Relaxed structures from a DFT study of H2S adsorbed on GaN(0001), with three Cl for every four top Ga atoms

They can include metastable forms and reference structures, such as a clean host or a free molecule. Learned potentials proposed many of the starting structures, and made any amorphous part.

A slab (Cl9Ga48H11N48S), relaxed in r2SCAN+rVV10 with the first 57 atoms held:
117
Lattice="11.0056 0 0 -5.5028 9.5311 0 0 0 29" pbc="T T F"
H 1.829 0.009 5
H -0.906 1.589 5
H 1.829 3.167 5
H 7.332 3.187 5
H 4.597 4.766 5
H 7.332 6.345 5
H 1.829 6.364 5
H -0.906 7.943 5
H 1.829 9.522 5
N 7.339 0.003 6.02
N 4.586 1.589 5.954
N 10.085 1.589 6.02
N 1.836 3.18 6.02
N 7.339 3.174 6.02
N -0.917 4.766 5.954
N 4.582 4.766 6.02
N -3.667 6.357 6.02
N 1.836 6.351 6.02
N -0.921 7.943 6.02
N 4.586 7.943 5.954
N -3.667 9.528 6.02
Ga 3.708 0.068 6.603
Ga 0.917 1.589 6.639
Ga 6.341 1.589 6.603
Ga 3.708 3.109 6.603
Ga -1.795 3.245 6.603
Ga 0.838 4.766 6.603
Ga 6.42 4.766 6.639
Ga -1.795 6.286 6.603
Ga 3.708 6.422 6.603
Ga 0.917 7.943 6.639
Ga 6.341 7.943 6.603
Ga 3.708 9.463 6.603
N 3.668 0 8.56
N 9.171 0 8.56
N 0.917 1.589 8.56
N 6.42 1.589 8.56
N -1.834 3.177 8.56
N 3.668 3.177 8.56
N 0.917 4.766 8.56
N 6.42 4.766 8.56
N -1.834 6.354 8.56
N 3.668 6.354 8.56
N -4.586 7.943 8.56
N 0.917 7.943 8.56
Ga 1.834 0 9.198
Ga 7.337 0 9.198
Ga -0.917 1.589 9.198
Ga 4.586 1.589 9.198
Ga 1.834 3.177 9.198
Ga 7.337 3.177 9.198
Ga -0.917 4.766 9.198
Ga 4.586 4.766 9.198
Ga -3.668 6.354 9.198
Ga 1.834 6.354 9.198
Ga -0.917 7.943 9.198
Ga 4.586 7.943 9.198
N 1.843 0.001 11.146
N 7.312 0.017 11.128
N 4.575 1.578 11.143
N 10.085 1.58 11.144
N 1.829 3.185 11.144
N 7.363 3.2 11.147
N 4.592 4.731 11.147
N -0.904 4.762 11.144
N 1.862 6.369 11.128
N 7.306 6.367 11.149
N -0.919 7.911 11.129
N 4.582 7.956 11.145
Ga 9.138 0.001 11.78
Ga 0.917 1.589 11.78
Ga 6.411 1.626 11.771
Ga -1.803 3.179 11.818
Ga 3.654 3.15 11.819
Ga 0.935 4.796 11.779
Ga 6.42 4.767 11.817
Ga -1.861 6.327 11.777
Ga 3.705 6.342 11.772
Ga 0.917 7.944 11.753
Ga 6.404 7.968 11.821
Ga -1.818 9.501 11.781
N 9.065 0.014 13.726
N 0.917 1.59 13.706
N 6.394 1.675 13.698
N 0.983 4.854 13.723
N -1.895 6.286 13.707
N 3.755 6.331 13.699
N 0.918 7.946 13.679
N -1.792 9.431 13.727
N 3.629 3.104 13.79
N -1.752 3.18 13.788
N 6.419 4.767 13.768
N 6.375 8.012 13.795
Ga 7.224 0.043 14.335
Ga 1.926 6.434 14.333
Ga -0.895 7.825 14.339
Ga 1.869 0.045 14.393
Ga 4.571 1.5 14.441
Ga 10.108 1.538 14.393
Ga 1.778 3.187 14.396
Ga 7.383 3.205 14.398
Ga 4.585 4.71 14.407
Ga -0.828 4.793 14.448
Ga 7.291 6.38 14.409
Ga 4.512 7.997 14.439
Cl 2.822 7.358 16.249
Cl 10.448 0.339 16.304
Cl 5.991 0.362 16.255
Cl 2.748 0.961 16.296
Cl 0.534 3.523 16.29
Cl -0.541 6.639 16.26
Cl 7.818 3.231 16.527
Cl 4.385 4.315 16.533
Cl 7.04 6.745 16.54
H -2.393 5.224 18.596
H -1.666 3.562 19.252
S -1.364 4.863 19.379

A slab (Cl9Ga48H9N48), relaxed in r2SCAN+rVV10 with the first 57 atoms held:
114
Lattice="11.0056 0 0 -5.5028 9.5311 0 0 0 29" pbc="T T F"
H 1.829 0.009 5
H -0.906 1.589 5
H 1.829 3.167 5
H 7.332 3.187 5
H 4.597 4.766 5
H 7.332 6.345 5
H 1.829 6.364 5
H -0.906 7.943 5
H 1.829 9.522 5
N 7.339 0.003 6.02
N 4.586 1.589 5.954
N 10.085 1.589 6.02
N 1.836 3.18 6.02
N 7.339 3.174 6.02
N -0.917 4.766 5.954
N 4.582 4.766 6.02
N -3.667 6.357 6.02
N 1.836 6.351 6.02
N -0.921 7.943 6.02
N 4.586 7.943 5.954
N -3.667 9.528 6.02
Ga 3.708 0.068 6.603
Ga 0.917 1.589 6.639
Ga 6.341 1.589 6.603
Ga 3.708 3.109 6.603
Ga -1.795 3.245 6.603
Ga 0.838 4.766 6.603
Ga 6.42 4.766 6.639
Ga -1.795 6.286 6.603
Ga 3.708 6.422 6.603
Ga 0.917 7.943 6.639
Ga 6.341 7.943 6.603
Ga 3.708 9.463 6.603
N 3.668 0 8.56
N 9.171 0 8.56
N 0.917 1.589 8.56
N 6.42 1.589 8.56
N -1.834 3.177 8.56
N 3.668 3.177 8.56
N 0.917 4.766 8.56
N 6.42 4.766 8.56
N -1.834 6.354 8.56
N 3.668 6.354 8.56
N -4.586 7.943 8.56
N 0.917 7.943 8.56
Ga 1.834 0 9.198
Ga 7.337 0 9.198
Ga -0.917 1.589 9.198
Ga 4.586 1.589 9.198
Ga 1.834 3.177 9.198
Ga 7.337 3.177 9.198
Ga -0.917 4.766 9.198
Ga 4.586 4.766 9.198
Ga -3.668 6.354 9.198
Ga 1.834 6.354 9.198
Ga -0.917 7.943 9.198
Ga 4.586 7.943 9.198
N -0.912 1.622 11.148
N 4.6 1.592 11.144
N 1.86 3.155 11.147
N 7.331 3.17 11.145
N -0.927 4.775 11.143
N 4.582 4.774 11.144
N 1.808 6.337 11.128
N -3.659 6.352 11.144
N 4.582 7.929 11.144
N -0.919 7.973 11.128
N -3.701 9.519 11.147
N 1.862 9.517 11.129
Ga 3.64 0.026 11.773
Ga 9.209 0.01 11.775
Ga 0.916 1.589 11.817
Ga 6.438 1.559 11.78
Ga -1.848 3.204 11.818
Ga 3.699 3.176 11.817
Ga 0.909 4.728 11.772
Ga 6.419 4.766 11.779
Ga -1.817 6.384 11.779
Ga 3.634 6.354 11.779
Ga 0.917 7.943 11.753
Ga 6.404 7.917 11.817
N 9.261 0.018 13.706
N 3.606 0.066 13.701
N 6.486 1.501 13.727
N 0.894 4.678 13.7
N 6.42 4.766 13.706
N 3.561 6.341 13.724
N -1.79 6.453 13.725
N 0.916 7.942 13.681
N 0.917 1.589 13.767
N 3.752 3.175 13.787
N -1.872 3.25 13.789
N 6.379 7.872 13.786
Ga 1.721 6.313 14.334
Ga -0.896 8.061 14.335
Ga 1.927 9.452 14.337
Ga -0.915 1.643 14.408
Ga 4.67 1.558 14.442
Ga 1.882 3.148 14.405
Ga 7.283 3.169 14.392
Ga 4.606 4.817 14.391
Ga -0.929 4.854 14.441
Ga -3.631 6.311 14.391
Ga 4.521 7.882 14.443
Ga -3.717 9.505 14.406
Cl 6.041 2.861 16.291
Cl -2.755 5.402 16.296
Cl 0.482 5.998 16.252
Cl 4.947 6.055 16.29
Cl 2.792 8.543 16.259
Cl -0.558 9.28 16.258
Cl -1.12 2.047 16.532
Cl 2.33 3.117 16.531
Cl -3.981 9.14 16.53
